Relaxed structures: Fd-3m Bi2Sn2O7(110) on Fm-3m MnS(100)

1 cell of Bi2Sn2O7(110) on 3 of MnS(100), with [1-10] along [01-1]; the film is strained by +3.1% and −3.2% in the plane and +0.6% along its normal. The learned potential PET-MAD placed the film on the substrate, for up to three pairs of terminations. DFT then relaxed up to 6 Å on each side of the interface, with the rest of the substrate held and the rest of the film rigid, and the same atoms of each slab alone.

The interface (20 Bi, 42 Mn, 70 O, 42 S and 20 Sn atoms), relaxed in r2SCAN+rVV10:
194
Lattice="0 7.261 0 -10.9381 0 0 0 0 50.4" pbc="T T F"
S -9.116 1.75 6.636
S -5.47 1.75 6.636
S -1.824 1.75 6.636
S -9.116 5.382 6.636
S -5.47 5.382 6.636
S -1.824 5.382 6.636
Mn -7.295 3.568 6.824
Mn -3.648 3.568 6.824
Mn -0.003 3.568 6.824
Mn -7.294 7.199 6.821
Mn -3.648 7.199 6.821
Mn -0.002 7.199 6.821
Mn -9.116 1.754 9.256
Mn -5.47 1.754 9.256
Mn -1.824 1.754 9.256
S -7.293 3.567 9.34
S -3.647 3.567 9.34
S 0 3.567 9.34
Mn -9.116 5.384 9.255
Mn -5.47 5.384 9.255
Mn -1.824 5.384 9.255
S -7.292 7.198 9.338
S -3.646 7.198 9.338
S 0 7.198 9.338
S -9.115 1.753 11.912
S -5.469 1.753 11.912
S -1.823 1.753 11.912
Mn -7.292 3.568 11.912
Mn -3.646 3.568 11.912
Mn 0 3.568 11.912
S -9.115 5.383 11.912
S -5.469 5.383 11.912
S -1.823 5.383 11.912
Mn -7.292 7.199 11.912
Mn -3.646 7.199 11.912
Mn 0 7.199 11.912
Mn -9.115 1.768 14.484
Mn -5.469 1.768 14.484
Mn -1.823 1.768 14.484
S -7.292 3.584 14.484
S -3.646 3.584 14.484
S 0 3.584 14.484
Mn -9.115 5.399 14.484
Mn -5.469 5.399 14.484
Mn -1.823 5.399 14.484
S -7.292 7.214 14.484
S -3.646 7.214 14.484
S 0 7.214 14.484
S -9.115 1.784 17.057
S -5.469 1.784 17.057
S -1.823 1.784 17.057
Mn -7.292 3.599 17.057
Mn -3.646 3.599 17.057
Mn 0 3.599 17.057
S -9.115 5.415 17.057
S -5.469 5.415 17.057
S -1.823 5.415 17.057
Mn -7.292 7.23 17.057
Mn -3.646 7.23 17.057
Mn 0 7.23 17.057
Mn -1.776 5.417 19.537
Mn -1.777 1.804 19.593
S -10.927 3.588 19.636
S -7.301 3.585 19.619
S -7.299 7.232 19.6
S -3.632 7.239 19.648
Mn -5.457 1.773 19.672
S -3.638 3.593 19.671
Mn -9.165 5.402 19.727
Mn -5.467 5.387 19.7
S -10.93 7.234 19.658
Mn -9.165 1.78 19.753
Mn -7.316 0.018 22.029
Mn -7.299 3.642 22.083
S -1.707 5.413 22.051
Mn -3.717 7.237 22.14
S -1.68 1.831 22.191
Mn -3.773 3.659 22.235
S -5.503 1.81 22.296
S -9.044 5.431 22.329
S -5.546 5.454 22.285
S -9.058 1.793 22.387
Mn -10.821 7.223 22.542
Mn -10.801 3.657 22.619
O -3.275 7.136 24.139
O -3.323 3.736 24.242
Sn -2.062 5.438 24.487
O -0.547 6.915 24.629
O -0.489 4.065 24.658
Bi -2.161 1.741 24.757
Bi -5.618 0.491 25.299
O -10.462 1.874 25.748
O -4.039 1.636 26.22
O -6.967 1.861 26.168
O -9.288 5.542 26.167
Sn -10.316 0.001 26.294
Sn -10.242 3.755 26.309
O -2.876 5.327 26.312
Bi -4.737 3.967 26.411
O -5.971 5.893 26.425
O -0.913 7.112 27.608
O -8.959 0.34 27.81
O -8.938 3.413 27.815
O -0.648 4.071 27.791
Bi -7.545 5.724 27.965
Sn -7.572 1.932 28.085
Bi -2.397 1.618 28.195
Sn -2.092 5.485 28.157
O -6.155 3.369 28.454
O -3.58 4.077 28.454
O -6.346 0.385 28.635
O -3.362 6.99 28.703
O -1.06 1.936 29.87
Sn -4.912 0.054 30.031
O -8.425 1.787 30.025
O -3.991 1.881 30.016
Sn -4.887 3.704 30.026
Bi -10.559 3.842 29.993
O -1.27 5.391 30.019
O -9.051 5.596 30.042
O -5.761 5.505 30.122
Bi -10.082 0.242 30.201
O -6.297 3.389 31.526
O -3.466 7.023 31.544
O -6.189 0.425 31.593
O -3.517 4.024 31.567
Bi -2.34 1.81 31.792
Bi -7.444 5.346 31.782
Sn -7.609 1.876 31.925
Sn -2.14 5.514 31.941
O -9.056 0.437 32.238
O -0.699 4.055 32.228
O -8.933 3.393 32.297
O -0.757 6.99 32.273
Sn -10.355 0.062 33.808
O -6.794 1.786 33.813
O -3.451 1.932 33.764
Sn -10.331 3.684 33.795
O -2.98 5.388 33.816
O -6.263 5.556 33.759
Bi -5.127 0.214 33.852
O -0.279 1.881 33.905
O -9.47 5.514 33.875
Bi -4.664 3.844 33.978
O -8.986 0.394 35.342
O -8.935 3.392 35.319
O -0.828 7.019 35.301
O -0.72 4.055 35.368
Bi -1.975 1.716 35.557
Bi -7.809 5.44 35.567
Sn -7.609 1.883 35.716
Sn -2.14 5.506 35.7
O -6.168 0.425 36.003
O -6.226 3.36 36.048
O -3.587 4.067 36.013
O -3.464 7.023 36.072
O -0.794 1.925 37.534
O -8.92 5.563 37.539
Sn -4.862 0.053 37.57
O -8.449 1.758 37.591
O -4 1.883 37.65
Sn -4.886 3.692 37.583
Bi -10.596 3.844 37.627
O -1.325 5.416 37.588
O -5.747 5.511 37.679
Bi -10.133 0.213 37.753
O -6.339 3.367 39.076
O -3.486 3.982 39.104
O -3.47 7.041 39.095
O -6.138 0.465 39.16
Bi -2.36 1.846 39.322
Bi -7.439 5.261 39.522
Sn -2.165 5.516 39.454
Sn -7.637 1.867 39.563
O -9.125 0.465 39.73
O -0.714 4.035 39.772
O -0.83 7.051 39.851
O -8.9 3.441 39.967
Bi -5.258 0.282 41.214
O -5.958 5.564 41.222
Sn -10.358 0.05 41.287
O -2.981 5.416 41.316
O -6.974 1.491 41.441
Sn -10.393 3.864 41.36
O -9.377 5.592 41.446
O -2.873 2.093 41.56
Bi -4.443 3.858 41.754
O -10.643 1.948 41.864
O -0.71 4.215 42.902
O -0.671 7.057 42.851
Sn -2.131 5.609 43.164
Bi -1.775 1.679 43.334
O -3.521 4.205 43.62
O -3.079 7.255 43.753

The strained slab of Fd-3m Bi2Sn2O7(110) alone (20 Bi, 70 O and 20 Sn atoms), relaxed in r2SCAN+rVV10:
110
Lattice="0 7.261 0 -10.9381 0 0 0 0 33.6" pbc="T T F"
O -3.039 7.241 6.831
O -3.51 4.212 7.041
Bi -1.727 1.65 7.23
Sn -2.121 5.609 7.475
O -0.695 4.218 7.705
O -0.645 7.045 7.809
O -10.63 1.952 8.756
Bi -4.421 3.87 8.908
O -2.775 2.059 9.01
O -6.948 1.433 9.187
O -9.404 5.596 9.232
Sn -10.428 3.856 9.26
O -2.956 5.435 9.333
O -5.948 5.55 9.272
Sn -10.369 0.081 9.396
Bi -5.226 0.252 9.408
O -8.834 3.421 10.531
O -0.923 7.104 10.741
O -0.715 4.033 10.848
O -9.12 0.461 10.922
Bi -7.612 5.247 10.923
Sn -7.608 1.841 11.057
Bi -2.256 1.745 11.196
Sn -2.162 5.482 11.206
O -6.079 0.468 11.473
O -3.544 4.002 11.503
O -6.366 3.392 11.569
O -3.45 7.012 11.615
O -8.852 5.562 12.936
O -8.375 1.748 13.019
O -0.827 1.974 12.982
Sn -4.892 3.703 13.021
Sn -4.875 0.049 13.083
Bi -10.014 0.214 13.128
O -4.011 1.885 13.124
O -1.308 5.383 13.059
O -5.755 5.516 13.127
Bi -10.607 3.856 13.161
O -6.184 0.426 14.617
O -6.293 3.39 14.55
O -3.512 4.025 14.591
O -3.461 7.024 14.568
Bi -2.335 1.811 14.816
Bi -7.439 5.348 14.806
Sn -7.604 1.877 14.949
Sn -2.136 5.515 14.965
O -9.051 0.438 15.261
O -8.928 3.394 15.321
O -0.694 4.056 15.252
O -0.752 6.992 15.297
Sn -10.35 0.063 16.832
O -6.789 1.787 16.837
O -3.446 1.933 16.788
Sn -10.326 3.685 16.819
O -2.975 5.389 16.84
O -6.258 5.557 16.783
Bi -5.122 0.215 16.875
O -0.274 1.882 16.928
O -9.465 5.515 16.899
Bi -4.659 3.845 17.002
O -8.93 3.394 18.343
O -0.824 7.021 18.325
O -8.981 0.395 18.366
O -0.715 4.056 18.392
Bi -1.97 1.717 18.581
Bi -7.804 5.441 18.591
Sn -7.605 1.885 18.74
Sn -2.135 5.507 18.724
O -6.163 0.426 19.027
O -3.582 4.069 19.037
O -6.222 3.361 19.072
O -3.459 7.024 19.096
Sn -4.857 0.054 20.594
O -8.444 1.759 20.615
O -0.789 1.927 20.558
Sn -4.881 3.694 20.607
O -1.32 5.418 20.612
O -8.915 5.564 20.563
O -3.996 1.884 20.674
Bi -10.591 3.845 20.65
O -5.743 5.512 20.703
Bi -10.128 0.215 20.777
O -6.334 3.368 22.099
O -3.481 3.984 22.128
O -3.465 7.042 22.119
O -6.133 0.466 22.183
Bi -2.355 1.847 22.345
Bi -7.435 5.262 22.546
Sn -2.16 5.517 22.478
Sn -7.632 1.869 22.587
O -9.12 0.466 22.754
O -0.709 4.036 22.795
O -0.825 7.052 22.875
O -8.895 3.442 22.991
Bi -5.253 0.284 24.238
O -5.954 5.565 24.246
Sn -10.354 0.051 24.311
O -2.976 5.418 24.34
Sn -10.388 3.865 24.384
O -6.969 1.492 24.465
O -9.372 5.593 24.47
O -2.868 2.094 24.584
Bi -4.439 3.859 24.778
O -10.638 1.95 24.887
O -0.705 4.216 25.926
O -0.666 7.059 25.875
Sn -2.127 5.61 26.188
Bi -1.77 1.681 26.358
O -3.516 4.206 26.644
O -3.075 7.256 26.777
